Relaxed structures from a DFT study of N on O's site in Cu2O (Pn-3m)

They can include metastable forms and reference structures, such as a clean host or a free molecule. Learned potentials proposed many of the starting structures, and made any amorphous part.

A periodic cell (Cu80NO39, charge -1), relaxed in HSE06:
120
Lattice="-8.5633 4.2816 8.5633 8.5633 -8.5633 4.2816 8.5633 4.2816 8.5633" pbc="T T T"
Cu 1.072 -1.056 1.068
O 2.142 -2.143 2.138
Cu 3.212 -1.06 3.21
Cu 1.089 1.09 3.194
O 4.283 -4.285 4.282
O 0.004 0.004 4.286
O 4.304 -0.023 4.303
Cu 3.213 -3.209 5.348
Cu 1.076 -1.065 5.348
Cu -1.064 1.075 5.349
Cu 3.211 1.067 5.342
Cu 7.505 -7.491 5.35
Cu 5.353 -5.355 5.353
Cu 7.507 -3.227 5.358
Cu 5.369 -1.09 5.366
O 6.419 -6.422 6.423
O 6.438 -2.159 6.434
O 2.14 -2.142 6.42
O -2.14 2.139 6.423
O 2.139 2.136 6.428
O 6.41 2.129 6.405
Cu 7.504 -5.354 7.496
Cu 1.069 -3.211 7.491
Cu 5.359 -3.222 7.502
Cu 9.635 -3.225 7.496
Cu -1.073 -1.071 7.493
Cu 3.211 -1.07 7.49
Cu 7.505 -1.081 7.499
Cu -3.211 1.07 7.493
Cu 1.069 1.07 7.495
Cu 5.344 1.065 7.483
Cu -5.358 3.218 7.499
Cu -1.069 3.212 7.492
Cu 3.207 3.207 7.491
Cu 7.478 3.198 7.474
O 8.543 4.262 8.539
O 4.277 -4.282 8.57
O 8.542 -4.262 8.588
O -0.004 0 8.564
O 4.28 0 8.564
O 8.569 0 8.564
O -4.287 4.28 8.567
O 0 4.282 8.567
Cu 5.353 -5.352 9.636
Cu 9.632 -5.355 9.626
Cu 3.207 -3.207 9.636
Cu 11.768 -3.218 9.628
Cu 1.069 -1.07 9.633
Cu 5.344 -1.064 9.644
Cu 9.637 -1.074 9.633
Cu -1.073 1.071 9.634
Cu 3.211 1.07 9.637
Cu 7.504 1.082 9.628
Cu -3.22 3.216 9.638
Cu 1.069 3.211 9.636
Cu 5.359 3.222 9.625
Cu 7.478 -3.198 9.654
O 2.139 -2.136 10.699
O 6.41 -2.129 10.723
O 10.705 -2.144 10.706
O -2.145 2.142 10.702
O 2.14 2.143 10.707
O 6.437 2.159 10.693
Cu 1.069 -3.208 11.783
Cu 5.339 -3.204 11.79
Cu 9.633 -3.215 11.773
Cu 13.916 -3.211 11.772
Cu -1.064 -1.075 11.777
Cu 3.211 -1.067 11.785
Cu 7.488 -1.061 11.786
Cu 11.776 -1.073 11.774
Cu -3.213 1.072 11.775
Cu 1.076 1.065 11.779
Cu 5.368 1.09 11.761
Cu 9.639 1.073 11.772
Cu -1.072 3.21 11.773
Cu 3.213 3.21 11.779
Cu 7.506 3.226 11.769
Cu 1.073 5.35 11.774
Cu -3.222 5.351 11.774
Cu 5.353 5.355 11.774
O 12.84 -4.281 12.839
O 0.004 -0.004 12.84
O 4.304 0.024 12.824
O 8.57 0.007 12.848
O 0.007 4.275 12.843
O 4.283 4.285 12.845
Cu 3.189 -3.194 13.936
Cu 7.493 -3.21 13.919
Cu 11.774 -3.211 13.913
Cu 1.089 -1.09 13.932
Cu 5.341 -1.069 13.916
Cu 9.636 -1.068 13.916
Cu 3.212 1.06 13.917
Cu 7.491 1.072 13.917
Cu 1.076 3.209 13.918
Cu 5.35 3.21 13.915
Cu -1.075 5.343 13.904
Cu 3.213 5.354 13.916
N 2.139 -2.141 14.986
O 6.426 -2.141 14.986
O 10.705 -2.141 14.986
O 2.142 2.144 14.989
O 6.419 2.139 14.989
O 2.142 6.426 14.984
Cu 3.189 -1.088 16.036
Cu 7.493 -1.072 16.053
Cu 11.774 -1.07 16.059
Cu 5.343 1.065 16.052
Cu 3.21 3.212 16.056
Cu 1.074 5.356 16.058
O 4.276 0.001 17.123
O 8.563 0 17.123
O 4.282 4.282 17.127
Cu 5.339 -1.078 18.182
Cu 9.633 -1.066 18.199
Cu 7.494 1.07 18.198
Cu 5.352 3.211 18.197
Cu 3.21 5.351 18.197
O 6.423 2.143 19.267

A periodic cell (Cu80NO39, charge -1), relaxed in DD-r2SCAN (12.1% exact exchange):
120
Lattice="-8.4975 4.2487 8.4975 8.4975 -8.4975 4.2487 8.4975 4.2487 8.4975" pbc="T T T"
Cu 1.062 -1.051 1.058
O 2.126 -2.124 2.12
Cu 3.188 -1.054 3.187
Cu 1.08 1.08 3.172
O 4.25 -4.254 4.249
O 0.004 0.004 4.255
O 4.27 -0.023 4.27
Cu 7.443 -7.436 5.307
Cu 5.312 -5.315 5.312
Cu 3.188 -3.186 5.307
Cu 7.449 -3.203 5.317
Cu 1.068 -1.057 5.308
Cu 5.327 -1.083 5.325
Cu -1.057 1.067 5.309
Cu 3.187 1.056 5.304
O 6.372 -6.373 6.373
O 2.124 -2.127 6.371
O 6.388 -2.145 6.385
O -2.125 2.123 6.374
O 2.121 2.118 6.376
O 6.36 2.11 6.354
Cu 7.443 -5.311 7.44
Cu 1.06 -3.187 7.433
Cu 5.317 -3.198 7.445
Cu 9.56 -3.198 7.44
Cu -1.066 -1.063 7.435
Cu 3.185 -1.063 7.433
Cu 7.447 -1.075 7.441
Cu -3.187 1.062 7.435
Cu 1.059 1.061 7.436
Cu 5.302 1.055 7.425
Cu -5.319 3.193 7.44
Cu -1.062 3.187 7.435
Cu 3.18 3.182 7.432
Cu 7.419 3.172 7.415
O 4.242 -4.249 8.505
O 8.477 -4.23 8.521
O -0.005 0 8.497
O 4.246 0 8.498
O 8.502 0 8.497
O -4.254 4.246 8.501
O -0.002 4.249 8.501
O 8.476 4.229 8.474
Cu 5.31 -5.311 9.562
Cu 9.555 -5.313 9.555
Cu 3.18 -3.182 9.563
Cu 7.42 -3.172 9.58
Cu 11.677 -3.193 9.554
Cu 1.059 -1.062 9.559
Cu 5.302 -1.056 9.571
Cu 9.562 -1.066 9.558
Cu -1.066 1.063 9.559
Cu 3.185 1.062 9.563
Cu 7.447 1.074 9.553
Cu -3.196 3.191 9.564
Cu 1.06 3.187 9.562
Cu 5.317 3.198 9.55
O 2.121 -2.119 10.62
O 6.36 -2.111 10.641
O 10.622 -2.128 10.623
O -2.129 2.125 10.62
O 2.124 2.127 10.624
O 6.388 2.144 10.61
Cu 1.057 -3.185 11.689
Cu 5.298 -3.179 11.699
Cu 9.558 -3.191 11.683
Cu 13.808 -3.187 11.681
Cu -1.057 -1.068 11.686
Cu 3.187 -1.057 11.691
Cu 7.431 -1.052 11.696
Cu 11.685 -1.065 11.683
Cu -3.189 1.063 11.684
Cu 1.068 1.057 11.687
Cu 5.327 1.083 11.67
Cu 9.566 1.065 11.68
Cu -1.064 3.185 11.682
Cu 3.188 3.186 11.688
Cu 7.449 3.202 11.678
Cu -3.195 5.307 11.685
Cu 1.064 5.308 11.683
Cu 5.312 5.315 11.683
O 12.739 -4.249 12.739
O 0.004 -0.005 12.74
O 4.27 0.023 12.725
O 8.505 0.008 12.748
O 0.008 4.241 12.744
O 4.25 4.253 12.746
Cu 3.166 -3.171 13.828
Cu 7.433 -3.185 13.812
Cu 11.682 -3.187 13.806
Cu 1.08 -1.081 13.823
Cu 5.302 -1.059 13.807
Cu 9.562 -1.059 13.809
Cu 3.188 1.054 13.808
Cu 7.434 1.063 13.809
Cu 1.068 3.183 13.811
Cu 5.308 3.185 13.808
Cu -1.067 5.3 13.796
Cu 3.187 5.313 13.809
N 2.122 -2.124 14.871
O 6.373 -2.125 14.87
O 10.623 -2.124 14.871
O 2.125 2.124 14.874
O 6.369 2.123 14.872
O 2.124 6.377 14.869
Cu 3.166 -1.078 15.914
Cu 7.433 -1.064 15.929
Cu 11.682 -1.062 15.936
Cu 5.302 1.057 15.928
Cu 3.184 3.187 15.932
Cu 1.064 5.314 15.933
O 4.244 0.002 16.992
O 8.495 -0.001 16.99
O 4.248 4.248 16.995
Cu 5.298 -1.071 18.042
Cu 9.557 -1.058 18.058
Cu 7.435 1.061 18.058
Cu 5.31 3.186 18.057
Cu 3.185 5.31 18.057
O 6.372 2.125 19.118

A periodic cell (Cu80NO39, net moment 1 μB), relaxed in r2SCAN:
120
Lattice="-8.4939 4.2469 8.4939 8.4939 -8.4939 4.2469 8.4939 4.2469 8.4939" pbc="T T T"
Cu 1.061 -1.096 1.046
O 2.123 -2.151 2.124
Cu 3.186 -1.098 3.199
Cu 1.078 1.052 3.176
O 4.257 -4.261 4.255
O 0.004 -0.002 4.272
O 4.247 -0.029 4.261
Cu 7.477 -7.435 5.306
Cu 5.324 -5.323 5.311
Cu 3.189 -3.196 5.309
Cu 7.454 -3.195 5.312
Cu 1.064 -1.073 5.321
Cu 5.323 -1.075 5.318
Cu 3.187 1.049 5.317
Cu -1.061 1.059 5.324
O 6.343 2.132 6.344
O 6.398 -6.379 6.364
O 2.127 -2.14 6.377
O 6.387 -2.138 6.374
O -2.123 2.131 6.374
O 2.126 2.122 6.378
Cu 7.46 -5.314 7.426
Cu 1.054 -3.194 7.435
Cu 5.319 -3.194 7.432
Cu 9.555 -3.18 7.445
Cu -1.071 -1.064 7.439
Cu 3.186 -1.066 7.431
Cu 7.444 -1.073 7.437
Cu -3.185 1.061 7.43
Cu 1.061 1.065 7.438
Cu 5.296 1.066 7.417
Cu -5.308 3.175 7.42
Cu -1.061 3.194 7.436
Cu 3.187 3.184 7.437
Cu 7.414 3.177 7.41
O 4.248 -4.251 8.488
O 8.487 -4.239 8.511
O -0.006 0.003 8.494
O 4.245 0.004 8.489
O 8.498 -0.004 8.498
O -4.238 4.231 8.475
Cu 3.18 -3.188 9.543
Cu 11.662 -3.199 9.543
Cu 1.057 -1.065 9.548
Cu -3.187 3.174 9.547
Cu 5.311 -5.307 9.553
Cu 9.559 -5.299 9.569
Cu 7.425 -3.174 9.565
Cu 5.303 -1.05 9.561
Cu 9.561 -1.068 9.558
Cu -1.064 1.064 9.561
Cu 3.186 1.066 9.555
Cu 7.446 1.072 9.555
Cu 1.061 3.191 9.557
Cu 5.324 3.194 9.551
O 2.12 -2.127 10.604
O 6.365 -2.109 10.624
O 10.623 -2.129 10.622
O -2.127 2.124 10.623
O 2.125 2.131 10.616
O 6.388 2.139 10.616
Cu 1.06 -3.201 11.664
Cu 5.309 -3.19 11.671
Cu 9.557 -3.187 11.684
Cu 13.813 -3.18 11.679
Cu -1.038 -1.055 11.688
Cu 7.424 -1.053 11.692
Cu 11.687 -1.069 11.682
Cu 3.183 -1.049 11.655
Cu 9.556 1.044 11.686
Cu -3.186 1.058 11.685
Cu 1.073 1.061 11.682
Cu 5.323 1.075 11.67
Cu -1.067 3.187 11.684
Cu 3.19 3.188 11.681
Cu 7.447 3.19 11.692
Cu -3.224 5.31 11.681
Cu 1.058 5.308 11.679
Cu 5.324 5.31 11.671
O 12.75 -4.244 12.736
O 4.252 0.012 12.717
O -0.005 4.25 12.743
O 4.258 4.254 12.734
O 8.488 -4.236 12.752
O 0.03 -0.005 12.753
O 8.487 0 12.759
Cu 3.172 -3.202 13.797
Cu 7.419 -3.179 13.812
Cu 11.687 -3.187 13.801
Cu 1.096 -1.102 13.821
Cu 5.274 -1.061 13.809
Cu 9.549 -1.068 13.812
Cu 3.188 1.069 13.788
Cu 7.419 1.061 13.817
Cu 1.063 3.192 13.805
Cu 5.305 3.184 13.805
Cu -1.078 5.312 13.793
Cu 3.185 5.306 13.795
N 2.114 -2.185 14.843
O 6.341 -2.127 14.866
O 10.619 -2.132 14.863
O 2.121 2.123 14.86
O 6.354 2.119 14.879
O 2.116 6.365 14.852
Cu 3.126 -1.109 15.879
Cu 7.411 -1.068 15.922
Cu 11.684 -1.069 15.92
Cu 5.277 1.051 15.921
Cu 3.185 3.182 15.92
Cu 1.062 5.306 15.925
O 4.199 -0.019 16.954
O 8.476 -0.008 16.981
O 4.254 4.236 16.983
O 0 8.462 16.966
Cu 5.271 -1.062 18.021
Cu 9.544 -1.063 18.045
Cu 3.186 5.287 18.05
Cu 7.43 1.063 18.053
Cu 5.316 3.184 18.053
O 6.383 2.135 19.121

A periodic cell (Cu80NO39, charge -1), relaxed in r2SCAN:
120
Lattice="-8.4939 4.2469 8.4939 8.4939 -8.4939 4.2469 8.4939 4.2469 8.4939" pbc="T T T"
Cu 1.058 -1.054 1.053
O 2.127 -2.116 2.119
Cu 3.194 -1.059 3.191
Cu 1.082 1.083 3.171
O 4.25 -4.254 4.246
O 0.007 0.008 4.256
O 4.273 -0.024 4.272
Cu 7.431 -7.437 5.3
Cu 5.31 -5.315 5.31
Cu 3.189 -3.187 5.304
Cu 7.448 -3.206 5.314
Cu 1.069 -1.057 5.307
Cu 5.329 -1.086 5.326
Cu 3.191 1.05 5.31
Cu -1.058 1.068 5.309
O 6.357 2.106 6.347
O 6.372 -6.37 6.371
O 2.125 -2.128 6.367
O 6.389 -2.149 6.384
O -2.127 2.124 6.372
O 2.117 2.115 6.369
Cu 7.431 -5.304 7.442
Cu 1.06 -3.186 7.429
Cu 5.314 -3.199 7.444
Cu 9.552 -3.193 7.441
Cu -1.067 -1.063 7.431
Cu 3.184 -1.063 7.429
Cu 7.445 -1.077 7.439
Cu -3.188 1.061 7.433
Cu 1.057 1.061 7.433
Cu 5.299 1.053 7.419
Cu -5.318 3.192 7.437
Cu -1.064 3.186 7.433
Cu 3.174 3.178 7.427
Cu 7.415 3.168 7.409
O 4.236 -4.245 8.504
O 8.47 -4.226 8.52
O -0.007 0 8.493
O 4.243 0 8.493
O 8.498 0 8.494
O -4.255 4.245 8.499
O -0.004 4.247 8.499
O 8.47 4.226 8.468
Cu 7.445 1.077 9.548
Cu 5.315 3.198 9.544
Cu 5.305 -5.307 9.56
Cu 9.544 -5.307 9.558
Cu 3.174 -3.178 9.56
Cu 7.414 -3.168 9.579
Cu 11.67 -3.192 9.551
Cu 1.057 -1.061 9.554
Cu 5.299 -1.053 9.568
Cu 9.557 -1.064 9.555
Cu -1.068 1.063 9.556
Cu 3.184 1.063 9.558
Cu -3.195 3.19 9.562
Cu 1.06 3.185 9.559
O 2.117 -2.115 10.619
O 6.356 -2.107 10.641
O 10.615 -2.128 10.619
O -2.128 2.126 10.617
O 2.125 2.127 10.62
O 6.389 2.149 10.604
Cu 1.05 -3.187 11.677
Cu 5.294 -3.176 11.696
Cu 9.552 -3.19 11.679
Cu 13.799 -3.188 11.675
Cu -1.058 -1.069 11.678
Cu 3.19 -1.05 11.678
Cu 11.679 -1.065 11.678
Cu 7.429 -1.048 11.693
Cu -3.187 1.062 11.68
Cu 1.069 1.056 11.681
Cu 5.329 1.086 11.662
Cu 9.567 1.067 11.674
Cu -1.061 3.183 11.679
Cu 3.189 3.185 11.684
Cu 7.449 3.205 11.674
Cu -3.186 5.301 11.686
Cu 1.066 5.304 11.678
Cu 5.31 5.314 11.678
O 12.73 -4.25 12.731
O 0.006 -0.008 12.732
O 4.272 0.024 12.715
O 8.507 0.01 12.741
O 0.013 4.236 12.74
O 4.25 4.253 12.741
Cu 3.163 -3.169 13.823
Cu 7.43 -3.183 13.808
Cu 11.676 -3.186 13.798
Cu 1.081 -1.082 13.817
Cu 5.308 -1.054 13.795
Cu 9.56 -1.058 13.803
Cu 3.194 1.058 13.797
Cu 7.434 1.063 13.802
Cu 1.073 3.179 13.808
Cu 5.307 3.184 13.802
Cu -1.064 5.294 13.789
Cu 3.185 5.311 13.803
N 2.122 -2.123 14.864
O 6.367 -2.124 14.864
O 10.619 -2.124 14.864
O 2.127 2.116 14.869
O 6.367 2.12 14.864
O 2.122 6.375 14.862
Cu 3.163 -1.078 15.906
Cu 7.43 -1.064 15.92
Cu 11.676 -1.061 15.93
Cu 5.3 1.056 15.92
Cu 3.182 3.184 15.925
Cu 1.064 5.311 15.926
O 4.24 0.001 16.983
O 8.49 -0.001 16.982
O 4.243 4.247 16.988
Cu 5.295 -1.071 18.032
Cu 9.552 -1.057 18.05
Cu 7.43 1.06 18.049
Cu 5.305 3.185 18.049
Cu 3.182 5.309 18.05
O 6.366 2.123 19.109
